Relaxed structures from a DFT study of Ta on Cu's site at the extrinsic stacking fault on (111) in Cu (Fm-3m)

They can include metastable forms and reference structures, such as a clean host or a free molecule. Learned potentials proposed many of the starting structures, and made any amorphous part.

A guest at one site (Cu155Ta), relaxed in r2SCAN:
156
Lattice="7.5852 -4.3793 0 0 8.7586 0 0 0 26.8477" pbc="T T T"
Cu 5.057 -2.92 2.054
Cu 1.264 -0.729 2.051
Cu 3.793 -0.729 2.051
Cu 6.321 -0.73 2.052
Cu 0 1.459 2.051
Cu 2.528 1.46 2.056
Cu 5.056 1.459 2.051
Cu 1.265 3.649 2.051
Cu 3.792 3.649 2.051
Cu 6.321 3.649 2.052
Cu 0 5.839 2.054
Cu 2.528 5.839 2.052
Cu 6.323 -3.648 4.111
Cu 2.528 -1.459 4.112
Cu 5.054 -1.459 4.111
Cu 1.263 0.729 4.112
Cu 3.793 0.729 4.112
Cu 6.319 0.732 4.111
Cu 0.001 2.919 4.112
Cu 2.528 2.921 4.112
Cu 5.056 2.919 4.112
Cu 1.263 5.107 4.111
Cu 3.793 5.107 4.111
Cu 0.002 7.299 4.111
Cu 6.316 -2.186 6.171
Cu 0.002 0.001 6.17
Cu 2.528 -0.001 6.171
Cu 5.055 0.001 6.17
Cu 7.58 0.002 6.171
Cu 1.263 2.19 6.171
Cu 3.793 2.19 6.171
Cu 6.326 2.193 6.171
Cu 2.528 4.377 6.17
Cu 5.062 4.382 6.171
Cu 1.265 6.563 6.171
Cu 3.792 6.563 6.171
Cu 5.057 -2.92 8.24
Cu 7.575 -2.916 8.22
Cu 3.794 -0.741 8.22
Cu 6.317 -0.728 8.241
Cu 2.528 1.46 8.228
Cu 5.067 1.464 8.22
Cu 1.256 3.656 8.22
Cu 3.801 3.656 8.22
Cu 6.325 3.652 8.241
Cu 0 5.839 8.24
Cu 2.528 5.835 8.241
Cu 1.263 8.018 8.22
Cu 5.07 -1.467 10.307
Cu 2.528 -1.447 10.307
Cu 1.233 0.712 10.264
Cu 3.824 0.712 10.264
Cu 6.334 0.722 10.307
Cu 0.011 2.913 10.307
Cu 5.046 2.913 10.307
Cu 7.572 2.912 10.307
Cu 2.528 2.956 10.264
Cu 1.264 5.124 10.307
Cu 3.792 5.124 10.307
Cu 6.308 5.101 10.307
Cu 5.057 -2.92 12.387
Cu 7.533 -2.92 12.387
Cu 3.819 -0.775 12.387
Cu 6.321 -0.73 12.387
Ta 2.528 1.46 12.387
Cu 5.109 1.46 12.387
Cu 6.321 3.649 12.387
Cu 1.238 3.695 12.387
Cu 3.819 3.695 12.387
Cu 0 5.839 12.387
Cu 2.528 5.839 12.387
Cu 1.238 7.983 12.387
Cu 6.308 -2.182 14.466
Cu 0.011 0.006 14.466
Cu 2.528 -0.036 14.509
Cu 5.046 0.006 14.466
Cu 7.572 0.007 14.466
Cu 1.233 2.208 14.509
Cu 3.824 2.208 14.509
Cu 6.334 2.197 14.466
Cu 2.528 4.366 14.466
Cu 5.07 4.387 14.466
Cu 1.264 6.554 14.466
Cu 3.792 6.554 14.466
Cu 5.057 -2.92 16.533
Cu 6.325 -0.732 16.532
Cu 2.528 1.46 16.545
Cu 6.317 3.647 16.532
Cu 0 5.839 16.533
Cu 2.528 5.844 16.532
Cu 7.575 -2.923 16.553
Cu 3.801 -0.737 16.553
Cu 5.067 1.456 16.553
Cu 1.263 3.66 16.553
Cu 3.794 3.66 16.553
Cu 1.256 8.022 16.553
Cu 2.528 -1.457 18.603
Cu 5.062 -1.462 18.602
Cu 1.263 0.729 18.602
Cu 3.793 0.729 18.602
Cu 6.326 0.727 18.602
Cu 0.002 2.918 18.603
Cu 2.528 2.92 18.602
Cu 5.055 2.918 18.603
Cu 7.58 2.917 18.602
Cu 1.265 5.115 18.602
Cu 3.792 5.115 18.602
Cu 6.316 5.106 18.602
Cu 3.793 -2.187 20.662
Cu 6.323 -2.191 20.662
Cu 0.001 0.001 20.661
Cu 2.528 -0.001 20.661
Cu 5.056 0.001 20.661
Cu 1.263 2.19 20.661
Cu 3.793 2.19 20.661
Cu 6.319 2.188 20.662
Cu 0.002 4.379 20.662
Cu 2.528 4.378 20.661
Cu 5.054 4.379 20.662
Cu 1.263 6.571 20.662
Cu 5.057 -2.92 22.719
Cu 1.265 -0.73 22.723
Cu 3.792 -0.73 22.723
Cu 6.321 -0.73 22.721
Cu 0 1.46 22.723
Cu 2.528 1.46 22.717
Cu 5.056 1.46 22.723
Cu 1.264 3.649 22.723
Cu 3.793 3.649 22.723
Cu 6.321 3.649 22.721
Cu 0 5.839 22.719
Cu 2.528 5.839 22.721
Cu 6.32 -3.649 24.78
Cu 2.528 -1.459 24.783
Cu 5.056 -1.461 24.78
Cu 1.265 0.73 24.779
Cu 3.792 0.73 24.779
Cu 6.322 0.731 24.78
Cu 0.001 2.919 24.783
Cu 2.528 2.919 24.779
Cu 5.056 2.919 24.783
Cu 1.263 5.109 24.78
Cu 3.794 5.109 24.78
Cu 0 7.298 24.78
Cu 3.794 -2.19 26.841
Cu 6.32 -2.19 26.841
Cu 0.001 0 26.837
Cu 2.528 0.001 26.841
Cu 5.056 0 26.837
Cu 1.265 2.189 26.841
Cu 3.792 2.189 26.841
Cu 6.322 2.189 26.841
Cu 0 4.38 26.841
Cu 2.528 4.378 26.837
Cu 5.056 4.38 26.841
Cu 1.263 6.569 26.841

A guest at one site (Cu155Ta), relaxed in r2SCAN:
156
Lattice="7.5852 -4.3793 0 0 8.7586 0 0 0 26.8477" pbc="T T T"
Cu 5.057 -2.92 2.047
Cu 7.583 -2.918 2.044
Cu 3.789 -0.728 2.045
Cu 6.322 -0.73 2.047
Cu 2.531 1.461 2.044
Cu 5.057 1.459 2.047
Cu 1.264 3.645 2.045
Cu 3.792 3.65 2.047
Cu 6.325 3.652 2.045
Cu -0.001 5.839 2.047
Cu 2.529 5.839 2.047
Cu 1.264 8.026 2.044
Cu 6.319 -3.647 4.106
Cu 5.048 -1.455 4.099
Cu 7.582 -1.459 4.106
Cu 1.264 0.73 4.093
Cu 3.794 0.732 4.106
Cu 6.321 0.73 4.112
Cu 2.531 2.92 4.106
Cu 5.066 2.925 4.099
Cu 1.264 5.099 4.099
Cu 3.793 5.109 4.112
Cu 0.001 7.296 4.106
Cu 2.528 7.296 4.106
Cu 3.785 -2.185 6.177
Cu 6.302 -2.179 6.15
Cu 2.529 0 6.151
Cu 5.049 0.004 6.177
Cu 1.264 2.191 6.151
Cu 3.812 2.201 6.15
Cu 6.328 2.194 6.177
Cu 0 4.371 6.177
Cu 2.528 4.371 6.177
Cu 5.064 4.383 6.177
Cu 7.584 4.379 6.151
Cu 1.264 6.547 6.15
Cu 5.041 -2.906 8.234
Cu 7.557 -2.904 8.185
Cu 6.301 -0.723 8.234
Cu 2.556 1.476 8.185
Cu 5.073 1.474 8.234
Cu 3.813 3.656 8.234
Cu 0.004 5.818 8.234
Cu 2.524 5.818 8.234
Cu 1.264 7.997 8.185
Cu 3.774 -0.719 8.252
Cu 1.264 3.627 8.252
Cu 6.34 3.66 8.252
Cu 5.043 -1.452 10.319
Cu 7.542 -1.424 10.32
Ta 1.264 0.73 10.319
Cu 3.845 0.75 10.32
Cu 6.321 0.73 10.319
Cu 5.07 2.927 10.319
Cu 7.576 2.864 10.32
Cu 2.572 2.955 10.32
Cu 1.264 5.093 10.319
Cu 3.793 5.109 10.319
Cu 6.268 5.129 10.32
Cu 2.538 7.243 10.32
Cu 5.041 -2.905 12.402
Cu 3.773 -0.719 12.387
Cu 6.3 -0.723 12.402
Cu 5.073 1.474 12.402
Cu 1.264 3.627 12.387
Cu 3.813 3.656 12.402
Cu 6.341 3.661 12.387
Cu 0.005 5.818 12.402
Cu 2.524 5.818 12.402
Cu 7.557 -2.903 12.452
Cu 2.556 1.476 12.452
Cu 1.264 7.996 12.452
Cu 3.786 -2.186 14.465
Cu 6.302 -2.179 14.492
Cu 0 0 14.489
Cu 2.529 0 14.489
Cu 5.051 0.004 14.465
Cu 1.264 2.19 14.489
Cu 3.812 2.201 14.492
Cu 6.327 2.193 14.465
Cu 0 4.372 14.465
Cu 2.529 4.372 14.465
Cu 5.063 4.383 14.465
Cu 1.264 6.547 14.492
Cu 7.583 -2.918 16.543
Cu 3.796 -0.732 16.539
Cu 6.321 -0.724 16.542
Cu 2.53 1.461 16.543
Cu 5.062 1.457 16.542
Cu 7.58 1.457 16.542
Cu 6.318 3.648 16.539
Cu 1.264 3.653 16.539
Cu 3.793 3.655 16.542
Cu 2.533 5.836 16.542
Cu 5.052 5.836 16.542
Cu 1.264 8.027 16.543
Cu 6.321 -3.65 18.599
Cu 2.529 -1.46 18.599
Cu 5.058 -1.461 18.594
Cu 1.264 0.73 18.597
Cu 3.793 0.73 18.599
Cu 6.321 0.73 18.605
Cu 0 2.92 18.599
Cu 2.528 2.92 18.599
Cu 5.055 2.919 18.594
Cu 1.264 5.111 18.594
Cu 3.793 5.109 18.605
Cu 0 7.299 18.599
Cu 3.794 -2.189 20.658
Cu 6.32 -2.189 20.659
Cu 0.001 0 20.658
Cu 2.528 0 20.658
Cu 5.057 -0.002 20.658
Cu 1.264 2.189 20.658
Cu 3.793 2.19 20.659
Cu 6.32 2.191 20.658
Cu 0.001 4.38 20.658
Cu 2.527 4.38 20.658
Cu 5.057 4.378 20.658
Cu 1.264 6.568 20.659
Cu 1.264 -0.73 22.716
Cu 3.792 -0.729 22.716
Cu 6.322 -0.728 22.717
Cu 0 1.46 22.716
Cu 2.528 1.46 22.716
Cu 5.058 1.458 22.717
Cu 7.583 1.46 22.717
Cu 1.264 3.648 22.716
Cu 6.322 3.65 22.716
Cu 3.792 3.651 22.717
Cu 2.53 5.839 22.717
Cu 5.056 5.838 22.717
Cu 6.321 -3.65 24.776
Cu 2.529 -1.459 24.776
Cu 5.056 -1.459 24.772
Cu 1.264 0.73 24.775
Cu 3.793 0.729 24.776
Cu 6.321 0.73 24.779
Cu 0.001 2.92 24.776
Cu 2.528 2.92 24.776
Cu 5.057 2.92 24.772
Cu 1.264 5.109 24.772
Cu 3.793 5.109 24.779
Cu -0.001 7.299 24.776
Cu 3.794 -2.189 26.835
Cu 6.32 -2.189 26.832
Cu 0.001 0 26.834
Cu 2.528 0 26.834
Cu 5.057 -0.002 26.835
Cu 1.264 2.189 26.834
Cu 3.793 2.19 26.832
Cu 6.32 2.191 26.835
Cu 0.002 4.38 26.835
Cu 2.527 4.38 26.835
Cu 5.057 4.378 26.835
Cu 1.264 6.568 26.832

A guest at one site (Cu155Ta), relaxed in r2SCAN:
156
Lattice="7.5852 -4.3793 0 0 8.7586 0 0 0 26.8477" pbc="T T T"
Cu 5.057 -2.92 2.046
Cu 7.584 -2.917 2.045
Cu 3.791 -0.732 2.045
Cu 6.312 -0.725 2.036
Cu 2.528 1.46 2.033
Cu 5.058 1.462 2.045
Cu 1.262 3.65 2.045
Cu 3.795 3.65 2.045
Cu 6.33 3.654 2.036
Cu 0 5.839 2.046
Cu 2.528 5.829 2.036
Cu 1.265 8.026 2.045
Cu 6.326 -3.646 4.111
Cu 5.051 -1.457 4.111
Cu 7.567 -1.449 4.09
Cu 1.264 0.73 4.093
Cu 3.793 0.73 4.093
Cu 6.316 0.733 4.111
Cu 2.528 2.92 4.093
Cu 5.075 2.93 4.09
Cu 1.264 5.103 4.111
Cu 3.793 5.103 4.111
Cu 0.006 7.302 4.111
Cu 2.528 7.278 4.09
Cu 2.528 -0.032 6.131
Cu 1.236 2.206 6.131
Cu 3.821 2.206 6.131
Cu 6.308 -2.181 6.173
Cu 0.01 0.006 6.181
Cu 5.047 0.006 6.181
Cu 7.571 0.007 6.173
Cu 6.334 2.199 6.173
Cu 2.528 4.368 6.181
Cu 5.071 4.386 6.173
Cu 1.265 6.553 6.173
Cu 3.791 6.553 6.173
Cu 5.057 -2.92 8.248
Cu 0 5.839 8.248
Cu 7.532 -2.919 8.25
Cu 3.818 -0.776 8.25
Cu 6.321 -0.73 8.251
Ta 2.528 1.46 8.26
Cu 5.11 1.461 8.25
Cu 6.321 3.65 8.251
Cu 1.237 3.695 8.25
Cu 3.82 3.695 8.25
Cu 2.528 5.839 8.251
Cu 1.239 7.983 8.25
Cu 5.07 -1.468 10.332
Cu 2.528 -1.447 10.331
Cu 6.334 0.723 10.332
Cu 0.011 2.913 10.331
Cu 5.046 2.913 10.331
Cu 7.572 2.912 10.332
Cu 1.264 5.125 10.332
Cu 3.793 5.124 10.332
Cu 6.308 5.102 10.332
Cu 1.232 0.712 10.376
Cu 3.824 0.712 10.376
Cu 2.528 2.956 10.376
Cu 5.057 -2.92 12.397
Cu 7.575 -2.915 12.417
Cu 3.794 -0.741 12.417
Cu 6.317 -0.728 12.396
Cu 2.528 1.46 12.409
Cu 5.067 1.464 12.417
Cu 1.255 3.656 12.417
Cu 3.801 3.656 12.417
Cu 6.325 3.651 12.396
Cu 0 5.839 12.397
Cu 2.528 5.835 12.396
Cu 1.262 8.018 12.417
Cu 6.316 -2.186 14.471
Cu 0.003 0.001 14.471
Cu 2.528 -0.001 14.47
Cu 5.054 0.001 14.471
Cu 7.579 0.002 14.471
Cu 1.264 2.19 14.47
Cu 3.793 2.19 14.47
Cu 6.326 2.194 14.471
Cu 2.528 4.376 14.471
Cu 5.063 4.382 14.471
Cu 1.265 6.562 14.471
Cu 3.792 6.562 14.471
Cu 5.057 -2.92 16.538
Cu 1.265 -0.73 16.535
Cu 3.792 -0.73 16.535
Cu 6.32 -0.729 16.532
Cu 0 1.461 16.535
Cu 2.528 1.46 16.535
Cu 5.057 1.461 16.535
Cu 1.263 3.649 16.535
Cu 3.793 3.649 16.535
Cu 6.322 3.65 16.532
Cu 0 5.839 16.538
Cu 2.528 5.838 16.532
Cu 6.321 -3.65 18.593
Cu 5.057 -1.459 18.593
Cu 7.584 -1.459 18.594
Cu 1.264 0.73 18.593
Cu 3.793 0.73 18.593
Cu 6.321 0.729 18.593
Cu 2.528 2.92 18.593
Cu 5.058 2.92 18.594
Cu 1.265 5.109 18.593
Cu 3.792 5.109 18.593
Cu -0.001 7.299 18.593
Cu 2.528 7.298 18.594
Cu 3.794 -2.189 20.653
Cu 6.32 -2.191 20.653
Cu 0.001 0 20.652
Cu 2.528 0 20.651
Cu 5.056 0 20.652
Cu 1.264 2.19 20.651
Cu 3.793 2.19 20.651
Cu 6.322 2.188 20.653
Cu 0.001 4.381 20.653
Cu 2.528 4.379 20.652
Cu 5.056 4.381 20.653
Cu 1.262 6.569 20.653
Cu 5.057 -2.92 22.715
Cu 1.264 -0.729 22.712
Cu 3.793 -0.729 22.712
Cu 6.321 -0.73 22.708
Cu 0 1.459 22.712
Cu 2.528 1.46 22.709
Cu 5.057 1.459 22.712
Cu 1.265 3.65 22.712
Cu 3.792 3.65 22.712
Cu 6.321 3.649 22.708
Cu 0 5.839 22.715
Cu 2.528 5.839 22.708
Cu 5.058 -1.459 24.772
Cu 7.584 -1.459 24.769
Cu 1.266 0.731 24.77
Cu 3.791 0.731 24.77
Cu 6.321 0.728 24.772
Cu 2.528 2.918 24.77
Cu 5.058 2.92 24.769
Cu 7.584 2.921 24.772
Cu 1.266 5.11 24.772
Cu 3.791 5.11 24.772
Cu 6.321 5.108 24.772
Cu 2.528 7.298 24.769
Cu 3.793 -2.189 26.831
Cu 6.321 -2.19 26.831
Cu 0.004 0.002 26.829
Cu 2.528 -0.002 26.83
Cu 5.053 0.002 26.829
Cu 1.262 2.191 26.83
Cu 3.794 2.191 26.83
Cu 6.321 2.189 26.831
Cu 0 4.379 26.831
Cu 2.528 4.375 26.829
Cu 5.056 4.379 26.831
Cu 1.264 6.569 26.831

A guest at one site (Cu155Ta), relaxed in r2SCAN:
156
Lattice="7.5852 -4.3793 0 0 8.7586 0 0 0 26.8477" pbc="T T T"
Cu 5.057 -2.92 2.059
Cu 7.533 -2.919 2.059
Cu 3.819 -0.775 2.059
Cu 6.321 -0.73 2.059
Ta 2.528 1.46 2.059
Cu 5.109 1.46 2.059
Cu 6.321 3.649 2.059
Cu 1.238 3.695 2.059
Cu 3.819 3.695 2.059
Cu 0 5.839 2.059
Cu 2.528 5.839 2.059
Cu 1.238 7.983 2.059
Cu 5.071 -1.467 4.138
Cu 2.528 -1.448 4.13
Cu 6.335 0.721 4.138
Cu 0.011 2.913 4.13
Cu 5.046 2.913 4.13
Cu 7.57 2.912 4.138
Cu 1.265 5.125 4.138
Cu 3.791 5.125 4.138
Cu 6.307 5.1 4.138
Cu 1.235 0.713 4.181
Cu 3.821 0.713 4.181
Cu 2.528 2.953 4.181
Cu 3.793 -2.183 6.2
Cu 6.326 -2.193 6.2
Cu 2.528 0 6.218
Cu 5.076 -0.011 6.222
Cu 1.264 2.19 6.218
Cu 3.793 2.19 6.218
Cu 6.316 2.186 6.2
Cu 0.006 4.377 6.2
Cu 2.528 4.401 6.222
Cu 5.051 4.377 6.2
Cu 7.566 4.368 6.222
Cu 1.264 6.575 6.2
Cu 5.057 -2.92 8.264
Cu 7.584 -2.922 8.265
Cu 3.795 -0.73 8.265
Cu 6.33 -0.735 8.275
Cu 2.528 1.46 8.277
Cu 5.058 1.458 8.265
Cu 6.312 3.644 8.275
Cu 1.265 3.652 8.265
Cu 3.792 3.652 8.265
Cu 0 5.839 8.264
Cu 2.528 5.849 8.275
Cu 1.262 8.028 8.265
Cu 6.321 -3.649 10.331
Cu 2.528 -1.455 10.334
Cu 5.057 -1.459 10.331
Cu 1.262 0.729 10.332
Cu 3.795 0.729 10.332
Cu 6.321 0.73 10.331
Cu 0.004 2.917 10.334
Cu 2.528 2.922 10.332
Cu 5.052 2.917 10.334
Cu 1.264 5.109 10.331
Cu 3.792 5.109 10.331
Cu 0 7.299 10.331
Cu 5.057 -2.92 12.392
Cu 1.263 -0.729 12.396
Cu 3.794 -0.729 12.396
Cu 6.323 -0.731 12.395
Cu 0 1.458 12.396
Cu 2.528 1.46 12.39
Cu 5.057 1.458 12.396
Cu 6.319 3.648 12.395
Cu 1.265 3.65 12.396
Cu 3.792 3.65 12.396
Cu 0 5.839 12.392
Cu 2.528 5.841 12.395
Cu 3.794 -2.189 14.457
Cu 6.32 -2.191 14.457
Cu 0 0 14.457
Cu 2.528 0 14.456
Cu 5.057 0 14.457
Cu 1.264 2.19 14.456
Cu 3.793 2.19 14.456
Cu 6.322 2.188 14.457
Cu 0.001 4.381 14.457
Cu 2.528 4.38 14.457
Cu 5.056 4.381 14.457
Cu 1.262 6.569 14.457
Cu 5.057 -2.92 16.524
Cu 1.264 -0.73 16.521
Cu 3.793 -0.73 16.521
Cu 6.321 -0.73 16.517
Cu 0 1.459 16.521
Cu 2.528 1.46 16.518
Cu 5.057 1.459 16.521
Cu 1.265 3.65 16.521
Cu 3.792 3.65 16.521
Cu 6.321 3.649 16.517
Cu 0 5.839 16.524
Cu 2.528 5.839 16.517
Cu 5.058 -1.459 18.579
Cu 7.584 -1.459 18.576
Cu 1.266 0.731 18.577
Cu 3.791 0.731 18.577
Cu 6.321 0.728 18.579
Cu 2.528 2.918 18.577
Cu 5.058 2.92 18.576
Cu 7.584 2.921 18.579
Cu 1.266 5.11 18.579
Cu 3.791 5.11 18.579
Cu 6.321 5.108 18.579
Cu 2.528 7.298 18.576
Cu 3.793 -2.189 20.638
Cu 6.321 -2.19 20.638
Cu 0.004 0.002 20.636
Cu 2.528 -0.002 20.636
Cu 5.053 0.002 20.636
Cu 1.262 2.191 20.636
Cu 3.795 2.191 20.636
Cu 6.321 2.189 20.638
Cu 0.001 4.379 20.638
Cu 2.528 4.375 20.636
Cu 5.056 4.379 20.638
Cu 1.264 6.569 20.638
Cu 5.057 -2.92 22.701
Cu 7.584 -2.917 22.699
Cu 3.791 -0.732 22.699
Cu 6.312 -0.725 22.689
Cu 2.528 1.46 22.686
Cu 5.058 1.462 22.699
Cu 1.262 3.65 22.699
Cu 3.795 3.65 22.699
Cu 6.33 3.655 22.689
Cu 0 5.839 22.701
Cu 2.528 5.829 22.689
Cu 1.265 8.026 22.699
Cu 7.566 -1.449 24.743
Cu 1.264 0.73 24.747
Cu 3.793 0.73 24.747
Cu 2.528 2.919 24.747
Cu 5.076 2.931 24.743
Cu 2.528 7.277 24.743
Cu 6.326 -3.646 24.766
Cu 5.051 -1.457 24.766
Cu 6.316 0.734 24.766
Cu 1.264 5.103 24.766
Cu 3.793 5.103 24.766
Cu 0.006 7.302 24.766
Cu 6.307 -2.18 26.827
Cu 0.011 0.006 26.835
Cu 2.528 -0.033 26.784
Cu 5.046 0.006 26.835
Cu 7.57 0.007 26.827
Cu 1.235 2.206 26.784
Cu 3.822 2.206 26.784
Cu 6.335 2.199 26.827
Cu 2.528 4.367 26.835
Cu 5.072 4.387 26.827
Cu 1.265 6.552 26.827
Cu 3.791 6.552 26.827

A guest at one site (Cu155Ta), relaxed in r2SCAN:
156
Lattice="7.5852 -4.3793 0 0 8.7586 0 0 0 26.8477" pbc="T T T"
Cu 5.067 -2.926 2.067
Cu 1.293 -0.747 2.118
Cu 3.806 -0.739 2.075
Cu 6.322 -0.713 2.075
Cu 0 1.493 2.118
Cu 2.518 1.454 2.067
Cu 5.042 1.452 2.075
Cu 3.779 3.64 2.075
Cu 6.292 3.633 2.118
Cu 1.263 3.666 2.075
Cu 2.543 5.832 2.075
Cu 0 5.851 2.067
Cu 5.063 -1.463 4.136
Cu 3.787 0.726 4.136
Cu 6.32 0.736 4.136
Cu 2.523 2.917 4.136
Cu 1.265 5.116 4.136
Cu 3.798 5.106 4.136
Cu 6.321 -3.649 4.155
Cu 2.547 -1.471 4.159
Cu 1.264 0.73 4.155
Cu 0 2.941 4.159
Cu 5.038 2.909 4.159
Cu 0 7.299 4.155
Cu 3.801 -2.195 6.212
Cu 6.322 -2.187 6.203
Cu 0 0 6.215
Cu 2.53 -0.002 6.203
Cu 5.057 0 6.201
Cu 1.263 2.192 6.203
Cu 3.784 2.185 6.212
Cu 6.318 2.189 6.203
Cu 0 4.389 6.212
Cu 2.528 4.379 6.201
Cu 5.055 4.377 6.203
Cu 1.267 6.569 6.203
Cu 5.061 -2.922 8.265
Cu 1.266 -0.731 8.264
Cu 3.792 -0.729 8.262
Cu 6.321 -0.73 8.262
Cu 0 1.462 8.264
Cu 2.524 1.457 8.265
Cu 5.057 1.46 8.262
Cu 1.265 3.649 8.262
Cu 3.793 3.65 8.262
Cu 6.319 3.648 8.264
Cu 0 5.844 8.265
Cu 2.528 5.839 8.262
Cu 6.323 -3.65 10.328
Cu 2.53 -1.461 10.329
Cu 5.056 -1.461 10.326
Cu 1.262 0.729 10.328
Cu 3.792 0.731 10.326
Cu 6.323 0.73 10.326
Cu 0 2.921 10.329
Cu 2.529 2.918 10.326
Cu 5.055 2.919 10.329
Cu 1.263 5.109 10.326
Cu 3.793 5.111 10.326
Cu 0 7.301 10.328
Cu 5.058 -2.92 12.39
Cu 1.265 -0.73 12.389
Cu 3.794 -0.728 12.389
Cu 6.319 -0.73 12.389
Cu 0 1.46 12.389
Cu 2.527 1.459 12.39
Cu 5.058 1.458 12.389
Cu 1.266 3.649 12.389
Cu 6.321 3.649 12.389
Cu 3.792 3.651 12.389
Cu 0 5.841 12.39
Cu 2.527 5.837 12.389
Cu 3.793 -2.19 14.447
Cu 0 0 14.449
Cu 3.792 2.19 14.447
Cu 0 4.379 14.447
Cu 6.322 -2.189 14.453
Cu 2.528 -0.001 14.453
Cu 5.057 0 14.455
Cu 1.264 2.19 14.453
Cu 6.32 2.19 14.453
Cu 2.528 4.379 14.455
Cu 5.057 4.379 14.453
Cu 1.265 6.569 14.453
Cu 5.056 -2.919 16.513
Cu 1.263 -0.729 16.514
Cu 3.792 -0.732 16.516
Cu 6.323 -0.729 16.516
Cu 0 1.458 16.514
Cu 2.529 1.46 16.513
Cu 5.055 1.461 16.516
Cu 3.793 3.648 16.516
Cu 1.263 3.65 16.516
Cu 6.322 3.65 16.514
Cu 0 5.838 16.513
Cu 2.53 5.84 16.516
Cu 6.319 -3.648 18.572
Cu 2.524 -1.457 18.572
Cu 5.057 -1.46 18.574
Cu 1.266 0.731 18.572
Cu 3.792 0.729 18.574
Cu 6.321 0.73 18.574
Cu 0 2.915 18.572
Cu 2.528 2.92 18.574
Cu 5.061 2.922 18.572
Cu 1.265 5.11 18.574
Cu 3.793 5.109 18.574
Cu 0 7.296 18.572
Cu 3.784 -2.185 20.625
Cu 6.318 -2.189 20.635
Cu 0 0 20.622
Cu 2.53 0.002 20.635
Cu 5.057 0 20.636
Cu 1.267 2.19 20.635
Cu 3.801 2.195 20.625
Cu 6.322 2.187 20.635
Cu 0 4.369 20.625
Cu 2.528 4.379 20.636
Cu 5.055 4.381 20.635
Cu 1.263 6.567 20.635
Cu 5.038 -2.909 22.678
Cu 1.264 -0.73 22.682
Cu 3.787 -0.726 22.701
Cu 6.32 -0.736 22.701
Cu 0 1.46 22.682
Cu 2.547 1.471 22.678
Cu 5.063 1.463 22.701
Cu 1.265 3.643 22.701
Cu 6.321 3.649 22.682
Cu 3.798 3.653 22.701
Cu 0 5.817 22.678
Cu 2.523 5.842 22.701
Cu 6.292 -3.633 24.719
Cu 1.293 0.747 24.719
Cu 0 7.266 24.719
Cu 2.518 -1.454 24.771
Cu 5.042 -1.453 24.763
Cu 3.806 0.739 24.763
Cu 6.322 0.714 24.763
Cu 0 2.908 24.771
Cu 2.543 2.927 24.763
Cu 5.067 2.926 24.771
Cu 1.263 5.093 24.763
Cu 3.779 5.118 24.763
Cu 3.793 -2.19 26.842
Cu 6.295 -2.144 26.842
Ta 0 0 26.842
Cu 2.581 0 26.842
Cu 5.057 0 26.842
Cu 6.295 2.144 26.842
Cu 1.29 2.235 26.842
Cu 3.792 2.19 26.842
Cu 0 4.38 26.842
Cu 2.528 4.379 26.842
Cu 5.004 4.379 26.842
Cu 1.29 6.524 26.842
